Relaxed surfaces of La4Bi2O (I4/mmm)

Miller indices refer to the conventional cell with roughly a = 4.8 Å, c = 18.0 Å. A slab's termination, or an adsorbate's site, needn't be the most stable one. Unless it was free, the lattice is the bulk crystal's, which may come from another functional.

A (001) slab (2 Bi, 4 La and 1 O atoms), relaxed in RPBE:
7
Lattice="4.8635 0 0 0 4.8635 0 0 0 22.1848" pbc="T T F"
La 0 0 8.4
Bi 2.432 2.432 8.462
O 0 0 11.092
La 2.432 0 11.092
La 0 2.432 11.092
Bi 2.432 2.432 13.723
La 0 0 13.785

A (001) slab with H added as an adsorbate (4 Bi, 1 H, 8 La and 2 O atoms), relaxed in RPBE with the first 10 atoms held:
15
Lattice="4.8635 4.8635 0 -4.8635 4.8635 0 0 0 22.1848" pbc="T T F"
La 0 0 7.15
Bi -2.432 2.432 7.212
Bi 2.432 2.432 7.212
La 0 4.863 7.15
O 0 0 9.842
La 0 2.432 9.842
La -2.432 4.863 9.842
O 0 4.863 9.842
La 2.432 4.863 9.842
La 0 7.295 9.842
Bi 2.432 2.635 12.401
Bi 2.432 7.092 12.401
La -4.476 4.863 12.865
La -0.387 4.863 12.865
H -2.432 4.863 14.019

A (001) slab with H added as an adsorbate (4 Bi, 1 H, 8 La and 2 O atoms), relaxed in RPBE with the first 10 atoms held:
15
Lattice="4.8635 4.8635 0 -4.8635 4.8635 0 0 0 22.1848" pbc="T T F"
La 0 0 7.15
Bi -2.432 2.432 7.212
Bi 2.432 2.432 7.212
La 0 4.863 7.15
O 0 0 9.842
La 0 2.432 9.842
La -2.432 4.863 9.842
O 0 4.863 9.842
La 2.432 4.863 9.842
La 0 7.295 9.842
Bi -2.428 2.431 12.467
Bi 2.428 2.431 12.467
La 0 4.868 12.62
La 0 9.724 13.203
H 0 0.003 15.287

A (001) slab with H added as an adsorbate (4 Bi, 1 H, 8 La and 2 O atoms), relaxed in RPBE with the first 10 atoms held:
15
Lattice="4.8635 4.8635 0 -4.8635 4.8635 0 0 0 22.1848" pbc="T T F"
La 0 0 7.15
Bi -2.432 2.432 7.212
Bi 2.432 2.432 7.212
La 0 4.863 7.15
O 0 0 9.842
La 0 2.432 9.842
La -2.432 4.863 9.842
O 0 4.863 9.842
La 2.432 4.863 9.842
La 0 7.295 9.842
H 0.001 2.432 12.068
Bi -2.183 7.295 12.494
Bi 2.185 7.295 12.495
La 0.001 0.221 12.553
La 0.001 4.642 12.553

A (001) slab with OH added as an adsorbate (4 Bi, 1 H, 8 La and 3 O atoms), relaxed in RPBE with the first 10 atoms held:
16
Lattice="4.8635 4.8635 0 -4.8635 4.8635 0 0 0 22.1848" pbc="T T F"
La 0 0 7.15
Bi -2.432 2.432 7.212
Bi 2.432 2.432 7.212
La 0 4.863 7.15
O 0 0 9.842
La 0 2.432 9.842
La -2.432 4.863 9.842
O 0 4.863 9.842
La 2.432 4.863 9.842
La 0 7.295 9.842
Bi -2.431 2.43 12.472
Bi -2.428 7.296 12.472
La 0.001 4.862 12.579
La -4.861 4.861 13.299
O 0.001 9.722 15.406
H 0.006 9.714 16.372

A (001) slab with OH added as an adsorbate (4 Bi, 1 H, 8 La and 3 O atoms), relaxed in RPBE with the first 10 atoms held:
16
Lattice="4.8635 4.8635 0 -4.8635 4.8635 0 0 0 22.1848" pbc="T T F"
La 0 0 7.15
Bi -2.432 2.432 7.212
Bi 2.432 2.432 7.212
La 0 4.863 7.15
O 0 0 9.842
La 0 2.432 9.842
La -2.432 4.863 9.842
O 0 4.863 9.842
La 2.432 4.863 9.842
La 0 7.295 9.842
Bi -2.183 7.296 12.43
Bi 2.163 7.296 12.43
La 0.031 0.497 13.081
La 0.026 4.379 13.072
O -0.061 2.435 14.598
H -0.958 2.438 14.986

A (001) slab (4 Bi, 8 La and 2 O atoms), relaxed in RPBE with the first 10 atoms held:
14
Lattice="4.8635 4.8635 0 -4.8635 4.8635 0 0 0 22.1848" pbc="T T F"
La 0 0 7.15
Bi -2.432 2.432 7.212
Bi 2.432 2.432 7.212
La 0 4.863 7.15
O 0 0 9.842
La 0 2.432 9.842
La -2.432 4.863 9.842
O 0 4.863 9.842
La 2.432 4.863 9.842
La 0 7.295 9.842
La 0 0 12.545
Bi -2.432 2.432 12.476
Bi 2.432 2.432 12.476
La 0 4.863 12.532

A (112) slab (16 Bi, 32 La and 8 O atoms), relaxed in r2SCAN+rVV10:
56
Lattice="9.6437 0 0 0 13.573 0 0 0 28.345" pbc="T T F"
O 0.508 0 8.483
Bi 2.288 3.455 8.648
Bi 2.288 10.118 8.648
La 2.651 0 9.026
La 9.042 5.018 9.309
La 2.807 6.786 9.261
La 9.042 8.555 9.309
La 9.031 1.804 9.379
La 9.031 11.769 9.379
La 5.223 3.406 10.044
La 5.223 10.167 10.044
Bi 6.048 0 10.114
Bi 6.087 6.786 10.092
O 9.229 3.443 11.19
O 9.229 10.13 11.19
Bi 1.108 6.786 11.949
Bi 1.195 0 11.986
La 1.75 3.424 12.092
La 1.75 10.149 12.092
La 7.848 5.045 12.545
La 7.848 8.528 12.545
La 7.879 1.733 12.588
La 7.879 11.84 12.588
La 4.362 0 13.138
La 4.322 6.786 13.081
Bi 4.916 3.384 13.3
Bi 4.916 10.189 13.3
O 7.214 0 14.162
O 7.298 6.786 14.183
Bi 9.596 3.403 15.045
Bi 9.596 10.17 15.045
La 0.506 6.786 15.207
La 0.546 0 15.264
La 6.663 1.741 15.8
La 6.633 5.054 15.757
La 6.633 8.519 15.757
La 6.663 11.832 15.8
La 3.118 3.363 16.254
La 3.118 10.21 16.254
Bi 3.76 0 16.396
Bi 3.673 6.786 16.359
O 5.283 3.343 17.155
O 5.283 10.23 17.155
Bi 8.463 6.786 18.231
Bi 8.425 0 18.253
La 9.289 3.38 18.301
La 9.289 10.193 18.301
La 5.47 1.768 19.037
La 5.481 4.983 18.966
La 5.481 8.59 18.966
La 5.47 11.805 19.037
La 2.06 0 19.084
La 2.217 6.786 19.319
Bi 2.58 3.332 19.697
Bi 2.58 10.241 19.697
O 4.36 6.786 19.862

A (100) slab (10 Bi, 20 La and 5 O atoms), relaxed in r2SCAN+rVV10:
35
Lattice="4.7988 0 0 0 18.0541 0 0 0 25.2376" pbc="T T F"
La 2.313 17.908 7.554
La 2.405 9.212 7.679
O 0.111 17.195 7.768
Bi 0.005 6.763 7.941
Bi 0.005 11.541 7.906
La 4.75 14.887 8.028
La 0.014 3.487 8.138
O 2.403 9.496 10.007
Bi 2.405 2.378 10.115
La 4.783 18.007 10.153
La 2.403 5.762 10.279
La 0.002 9.06 10.34
La 2.396 12.109 10.3
Bi 2.395 15.485 10.267
La 0 3.058 12.525
La 2.393 0.01 12.605
O 4.79 0.011 12.605
Bi 0 6.465 12.573
La 2.4 9.037 12.608
Bi 0 11.607 12.643
La 4.798 15.014 12.688
Bi 2.396 2.587 14.946
La 2.396 5.964 14.915
La 0.002 9.013 14.876
La 2.402 12.313 14.936
La 4.783 0.065 15.057
Bi 2.405 15.697 15.098
O 2.403 8.573 15.208
La 0.013 14.586 17.076
La 4.751 3.182 17.185
Bi 0.005 6.529 17.309
Bi 0.004 11.309 17.274
O 0.109 0.871 17.442
La 2.404 8.858 17.536
La 2.316 0.163 17.659

A (312) slab (14 Bi, 28 La and 7 O atoms), relaxed in r2SCAN+rVV10 with the first 18 atoms held:
49
Lattice="9.6437 0 0 4.8679 14.404 0 0 0 25.6988" pbc="T T F"
La 6.659 6.205 11.144
La 13.915 13.407 11.144
La 11.534 10.219 11.365
Bi 4.902 3.224 11.476
O 4.868 11.206 11.893
Bi 9.609 4.785 12.31
La 7.845 12.194 12.42
La 7.853 1.804 12.641
La 5.465 9.006 12.641
La 3.084 5.819 12.862
Bi 10.964 13.228 12.972
O 6.062 6.806 13.389
Bi 1.159 0.384 13.806
La 9.039 7.793 13.917
La 6.659 4.606 14.137
La 4.271 11.808 14.137
La 4.278 1.419 14.358
Bi 12.158 8.827 14.469
Bi 10.649 3.56 7.89
La 6.703 7.404 8.016
La 9.15 0.628 8.138
La 9.017 11.153 8.419
Bi 12.095 12.224 8.525
La 3.95 4.513 8.677
O 8.073 6.059 9
Bi 7.175 13.619 9.375
La 7.753 3.651 9.468
La 5.299 10.738 9.464
La 10.266 6.512 9.652
Bi 3.789 7.661 9.917
La 5.433 0.219 10.076
O 8.439 1.323 10.197
Bi 8.355 9.187 10.871
La 1.695 2.226 10.985
O 7.302 2.323 15.105
La 10.277 3.385 15.225
Bi 7.114 10.376 15.36
La 10.299 11.504 15.67
La 7.925 0 15.823
Bi 3.738 4.449 15.926
La 5.623 7.366 15.912
O 12.53 12.015 16.222
La 6.985 13.498 16.63
Bi 8.538 5.816 16.724
La 11.765 7.064 17.126
La 6.557 3.037 17.152
Bi 5.054 0.084 17.428
La 3.983 10.464 17.36
O 4.082 8.117 17.472

A (112) slab (8 Bi, 16 La and 4 O atoms), relaxed in r2SCAN+rVV10 with the first 11 atoms held:
28
Lattice="6.7865 0 0 0 9.6437 0 0 0 27.4604" pbc="T T F"
La 1.697 6.659 11.7
La 5.09 6.659 11.7
La 3.393 3.084 12.169
Bi 0 3.709 12.403
O 3.393 6.062 13.288
Bi 0 8.415 14.173
La 3.393 9.039 14.407
La 1.697 5.465 14.876
La 5.09 5.465 14.876
La 0 1.89 15.345
Bi 3.393 2.515 15.58
Bi 0 1.041 7.774
La 3.393 1.596 8.35
La 1.625 7.792 8.509
La 5.161 7.792 8.509
La 0 4.008 9.159
Bi 3.393 4.851 9.217
O 0 8.007 10.331
Bi 3.393 9.557 11.08
La 0 0.54 11.204
O 0 4.113 16.218
Bi 3.393 7.277 17.362
La 0 8.123 17.431
La 1.576 4.286 18.122
La 5.211 4.286 18.122
La 3.393 1.038 18.468
Bi 0 1.393 18.83
O 3.393 3.237 18.994

A (101) slab (6 Bi, 12 La and 3 O atoms), relaxed in r2SCAN+rVV10 with the first 7 atoms held:
21
Lattice="4.7988 0 0 -2.3994 9.3405 0 0 0 28.7361" pbc="T T F"
La 0 8.108 12.458
O 2.399 8.108 12.458
La 0 1.841 13.275
Bi 0 5.062 14.131
La 2.399 7.491 14.777
Bi 2.399 0.581 15.422
La 2.399 3.801 16.278
La 2.399 0.322 7.737
O 0 0.686 8.06
La 0 3.051 8.858
Bi 0 6.344 9.499
La 2.399 8.646 10.097
Bi 2.399 1.794 10.85
La 2.399 5.065 11.683
La 0 6.906 16.99
O 2.399 6.623 17.278
La 0 0.574 17.831
Bi 0 3.912 18.732
La 2.399 6.26 19.602
Bi 0 8.525 19.934
La 2.399 2.341 20.264

A (213) slab (12 Bi, 24 La and 6 O atoms), relaxed in r2SCAN+rVV10 with the first 14 atoms held:
42
Lattice="9.6437 0 0 1.1939 10.6638 0 0 0 26.9816" pbc="T T F"
Bi 9.609 1.084 11.863
O 7.256 4.586 12.029
La 7.853 9.918 12.029
Bi 4.902 8.089 12.195
La 3.084 0.734 12.982
La 6.659 2.494 13.04
La 0.59 4.253 13.097
Bi 9.609 7.562 13.884
O 6.062 0.401 14.05
La 6.659 5.733 14.05
Bi 3.709 3.904 14.217
La 3.084 7.213 15.003
La 9.039 0.068 15.119
La 6.659 8.972 15.061
Bi 2.237 9.532 7.821
La 9.396 7.388 8.022
Bi 6.256 6.144 8.313
O 8.979 2.111 8.558
La 7.825 0.169 8.862
La 5.133 9.085 9.046
La 1.492 1.948 9.113
La 7.768 3.619 9.785
Bi 1.168 5.237 9.946
O 9.056 8.653 9.955
Bi 4.879 1.574 10.132
La 4.293 4.95 11.033
La 7.872 6.814 11.134
La 1.701 8.505 11.11
Bi 8.416 3.454 15.839
O 5.369 6.974 15.949
La 5.548 1.589 16.101
Bi 3.818 10.447 16.141
La 1.908 3.012 16.794
La 9.216 6.581 17.026
La 5.392 4.626 17.242
Bi 8.342 9.753 17.953
La 5.348 7.922 18.139
Bi 2.525 6.053 18.285
La 2.001 9.334 18.525
O 5.909 2.558 18.622
La 8.085 2.16 18.779
La 4.136 1.167 19.022

A (301) slab (14 Bi, 28 La and 7 O atoms), relaxed in r2SCAN+rVV10 with the first 18 atoms held:
49
Lattice="4.7988 0 0 -2.3994 27.1872 0 0 0 26.5127" pbc="T T F"
La 2.399 11.949 11.287
Bi 2.399 15.268 11.581
La 0 17.772 11.803
Bi 2.399 20.276 12.025
La 2.399 23.595 12.319
La 0 26.764 12.6
O 2.399 26.764 12.6
La 0 2.745 12.881
Bi 0 6.064 13.175
La 2.399 8.568 13.397
Bi 0 11.073 13.619
La 0 14.392 13.913
O 0 17.56 14.193
La 2.399 17.56 14.193
La 0 20.729 14.474
Bi 0 24.048 14.768
La 2.399 26.552 14.99
Bi 2.399 1.869 15.212
La 2.399 0.284 7.726
O 0 0.723 7.946
La 0 3.184 8.362
La 2.399 8.862 8.445
Bi 0 6.514 8.509
Bi 0 11.248 8.858
La 2.399 18.154 9.227
La 0 14.438 9.445
O 0 18.717 9.513
La 0 21.097 9.854
Bi 0 24.505 9.969
La 2.399 26.897 10.193
Bi 2.399 2.301 10.512
La 2.399 5.686 10.821
O 2.399 8.563 10.785
La 0 8.773 11.104
La 2.399 5.263 15.418
La 0 8.358 15.683
O 2.399 8.037 15.944
La 2.399 11.53 15.991
Bi 2.399 14.978 16.374
La 0 17.496 16.687
Bi 2.399 19.776 16.741
La 2.399 22.977 16.762
O 2.399 27.069 17.413
La 0 2.323 17.471
La 0 26.515 17.646
Bi 0 5.652 17.838
La 0 13.57 18.078
La 2.399 7.947 18.303
Bi 0 10.376 18.315

A (314) slab (16 Bi, 32 La and 8 O atoms), relaxed in r2SCAN+rVV10 with the first 21 atoms held:
56
Lattice="9.6437 0 0 2.3879 14.986 0 0 0 26.9346" pbc="T T F"
O 9.644 12.293 11.498
La 5.472 8.348 11.923
Bi 4.902 0.755 12.135
La 7.853 2.59 12.217
La 9.047 10.083 12.217
Bi 1.159 4.425 12.299
La 2.978 11.819 12.512
O 8.45 7.873 12.936
La 4.278 3.928 13.361
Bi 6.096 11.322 13.574
Bi 9.609 0.005 13.738
La 7.853 5.664 13.656
La 9.047 13.157 13.656
La 1.784 7.399 13.95
O 7.256 3.454 14.375
La 5.472 14.495 14.799
Bi 4.902 6.902 15.012
La 6.659 1.244 15.094
La 7.853 8.737 15.094
Bi 10.803 10.572 15.176
La 0.59 2.979 15.388
La 9.35 0.754 7.944
La 10.181 8.189 7.932
Bi 8.676 14.278 8.023
Bi 2.29 2.817 8.063
La 4.149 10.219 8.634
O 10.238 6.176 8.77
La 5.212 2.154 9.121
La 9.097 4.039 9.202
La 10.136 11.6 9.184
Bi 7.349 9.617 9.265
Bi 3.526 13.253 9.506
La 2.816 5.637 9.777
O 9.063 1.682 10.054
La 6.693 12.772 10.558
Bi 6.062 5.095 10.66
La 8.942 6.976 10.788
Bi 2.277 8.855 10.888
La 10.266 14.596 10.906
La 1.709 1.314 11.126
O 7.918 14.088 15.807
La 4.285 10.078 16.009
Bi 3.778 2.529 16.414
Bi 9.626 6.103 16.607
La 7.802 11.53 16.679
La 11.578 13.535 16.662
La 6.719 4.316 16.855
La 3.326 5.661 17.516
O 8.249 9.347 17.768
La 10.422 8.979 17.934
Bi 4.938 12.87 17.868
Bi 8.334 1.536 17.97
La 7.752 14.81 17.959
O 5.51 5.776 18.169
La 6.455 7.891 18.173
La 1.831 0.959 18.449

A (314) slab (32 Bi, 64 La and 16 O atoms), relaxed in r2SCAN+rVV10 with the first 38 atoms held:
112
Lattice="15.1751 0 0 -3.035 19.0472 0 0 0 27.1471" pbc="T T F"
Bi 12.14 8.108 11.498
Bi 10.623 17.631 11.498
La 4.553 7.476 11.71
La 3.035 16.999 11.71
O 1.518 1.451 12.135
O 0 10.974 12.135
La 12.14 4.949 12.56
La 10.623 14.473 12.56
Bi 4.553 4.317 12.772
Bi 3.035 13.841 12.772
La 6.829 1.693 12.854
La 14.416 1.693 12.854
Bi 7.588 8.591 12.936
La 5.311 11.216 12.854
La 12.899 11.216 12.854
Bi 6.07 18.115 12.936
La 0 7.959 13.149
La -1.518 17.483 13.149
O 12.14 1.934 13.574
O 10.623 11.458 13.574
La 7.588 5.433 13.998
La 6.07 14.957 13.998
Bi 0 4.801 14.211
Bi -1.518 14.325 14.211
La 2.276 2.176 14.293
La 9.864 2.176 14.293
La 0.759 11.7 14.293
La 8.346 11.7 14.293
Bi 3.035 9.075 14.375
Bi 1.518 18.599 14.375
La 10.623 8.443 14.587
La 9.105 17.967 14.587
O 7.588 2.418 15.012
O 6.07 11.942 15.012
La 3.035 5.917 15.437
La 1.518 15.44 15.437
Bi 10.623 5.285 15.649
Bi 9.105 14.808 15.649
O 11.65 18.395 8.361
La 9.416 19.028 8.353
La 10.804 9.356 8.512
La 10.679 3.734 8.606
La 3.812 9.444 8.596
La 9.177 13.209 8.605
La 2.287 18.959 8.603
O 10.705 1.529 8.745
Bi 3.325 2.68 8.66
Bi 6.313 7.208 8.665
O 9.226 10.984 8.743
Bi 1.795 12.205 8.663
Bi 4.815 16.743 8.689
La 12.088 16.257 8.981
La 13.715 6.506 9.224
La 0.792 0.767 9.689
La 6.009 4.198 9.717
La 4.48 13.727 9.703
La 8.609 0.707 9.815
La 7.092 10.197 9.821
La -0.704 10.354 9.797
Bi 13.712 3.292 9.873
Bi 12.189 12.923 9.913
Bi 1.466 7.644 10.104
Bi -0.064 17.139 10.101
La 9.081 6.987 10.549
La 7.603 16.518 10.534
O 6.079 0.286 10.686
O 4.58 9.81 10.681
La 1.528 4.435 11.173
La 0.024 13.954 11.152
La 11.369 1.229 11.356
Bi 9.034 3.79 11.391
La 9.858 10.775 11.381
Bi 7.512 13.322 11.377
La 3.862 1.184 11.539
La 2.363 10.699 11.532
La 5.224 2.693 15.615
La 3.725 12.209 15.608
Bi 0.076 0.071 15.77
La 12.905 2.617 15.766
Bi -1.447 9.602 15.756
La 11.393 12.163 15.791
La 6.059 8.957 15.974
La 4.528 18.486 15.996
O 3.007 3.583 16.466
O 1.509 13.106 16.461
La 13.682 6.406 16.599
La 12.124 15.921 16.613
Bi 6.121 5.748 17.043
Bi 4.617 15.3 17.046
Bi 10.574 0.469 17.234
La 0.496 3.195 17.326
Bi 9.051 10.1 17.274
La -1.022 12.686 17.332
La 8.292 3.038 17.35
La 1.579 9.195 17.43
La 0.073 18.712 17.444
La 6.796 12.625 17.458
La 9.047 6.886 17.923
La 7.639 16.182 18.166
O 13.537 2.409 18.404
O 12.058 11.863 18.402
La 13.586 0.184 18.542
Bi 5.793 1.187 18.484
Bi 1.275 6.185 18.482
La 12.084 9.658 18.541
Bi 4.263 10.713 18.487
La 2.265 13.48 18.544
Bi -0.262 15.696 18.458
La 3.775 3.949 18.551
La 11.958 4.036 18.635
La 10.311 13.412 18.794
O 8.078 14.045 18.786
